Relaxed structures: In0.3125Ga0.6875As0.125Sb0.875/AlAs0.25Sb0.75 on GaSb(001)

Each layer is strained to the substrate's lattice, and an alloy is one quasirandom cell.

A superlattice of the two layers (Al24As9Ga15In9Sb39), relaxed in r2SCAN:
96
Lattice="8.6394 0 0 0 8.6394 0 0 0 36.6823" pbc="T T T"
Ga 8.634 4.286 0.621
In 8.608 0.033 0.719
Ga 4.323 4.338 0.738
Ga 4.343 8.605 0.773
Sb 2.124 4.337 2.164
Sb 6.508 4.409 2.256
Sb 2.24 8.61 2.301
Sb 6.391 8.523 2.4
In 2.14 2.2 3.903
In 6.494 2.18 3.934
In 2.217 6.423 3.995
Ga 6.415 6.436 4.013
As 4.396 6.384 5.491
Sb 4.301 2.252 5.595
Sb 8.566 6.483 5.603
Sb 0.017 2.125 5.678
Ga 4.331 4.439 7.012
Ga 8.63 4.325 7.113
In 4.25 8.527 7.082
Ga 0.081 8.605 7.208
Sb 6.446 4.338 8.586
Sb 2.19 4.358 8.567
As 2.096 8.613 8.666
Sb 6.545 8.628 8.691
Ga 2.164 2.1 10.049
Ga 6.459 2.194 10.131
Ga 6.467 6.45 10.145
Ga 2.148 6.551 10.068
Sb 4.309 2.146 11.647
Sb 8.635 2.252 11.622
Sb 0.004 6.405 11.589
Sb 4.295 6.498 11.625
Ga 4.316 4.336 13.151
Ga 8.626 4.366 13.224
Ga 4.329 8.628 13.176
In 8.601 8.616 13.24
Sb 2.181 4.353 14.676
Sb 6.436 4.424 14.768
Sb 2.267 8.614 14.76
Sb 6.342 8.533 14.851
In 2.188 2.189 16.381
In 6.447 2.167 16.413
In 2.291 6.455 16.49
Ga 6.338 6.476 16.5
Sb 8.559 6.499 17.975
Sb 0.017 2.135 18.089
As 4.395 6.485 18.102
Sb 4.3 2.165 18.153
Al 4.337 4.432 19.516
Al 8.627 4.351 19.507
Al 4.242 8.541 19.563
Al 0.097 8.599 19.597
Sb 2.152 4.352 21.026
As 2.163 8.609 21.009
Sb 6.491 8.625 21.036
Sb 6.494 4.327 21.063
Al 2.086 2.057 22.448
Al 2.151 6.589 22.476
Al 6.581 2.145 22.575
Al 6.493 6.487 22.58
As 0.041 2.138 23.935
Sb 4.302 2.14 23.96
Sb 0.03 6.495 24.069
Sb 4.296 6.495 24.056
Al 0.011 0.147 25.445
Al 0.026 4.168 25.425
Al 4.307 4.277 25.528
Al 4.321 0.04 25.555
Sb 2.135 0.068 27.034
Sb 6.515 0.069 27.03
Sb 2.138 4.248 27.037
Sb 6.511 4.251 27.032
Al 2.14 6.481 28.458
Al 6.508 6.496 28.485
Al 6.489 2.14 28.684
Al 2.156 2.154 28.666
As 0.022 2.138 30.006
As 4.302 2.128 29.982
Sb 0.023 6.499 30.028
Sb 4.304 6.505 29.999
Al 0.016 4.198 31.386
Al 4.308 4.182 31.361
Al 0.105 0.121 31.473
Al 4.215 0.138 31.482
As 2.148 0.093 32.926
Sb 6.489 0.075 32.908
Sb 6.472 4.247 32.883
Sb 2.172 4.265 32.918
Al 2.181 6.596 34.246
Al 6.449 6.473 34.313
Al 2.079 2.085 34.472
Al 6.584 2.171 34.527
Sb 0.01 6.425 35.75
As 0.01 2.221 35.89
Sb 4.302 6.495 35.864
Sb 4.333 2.135 35.959
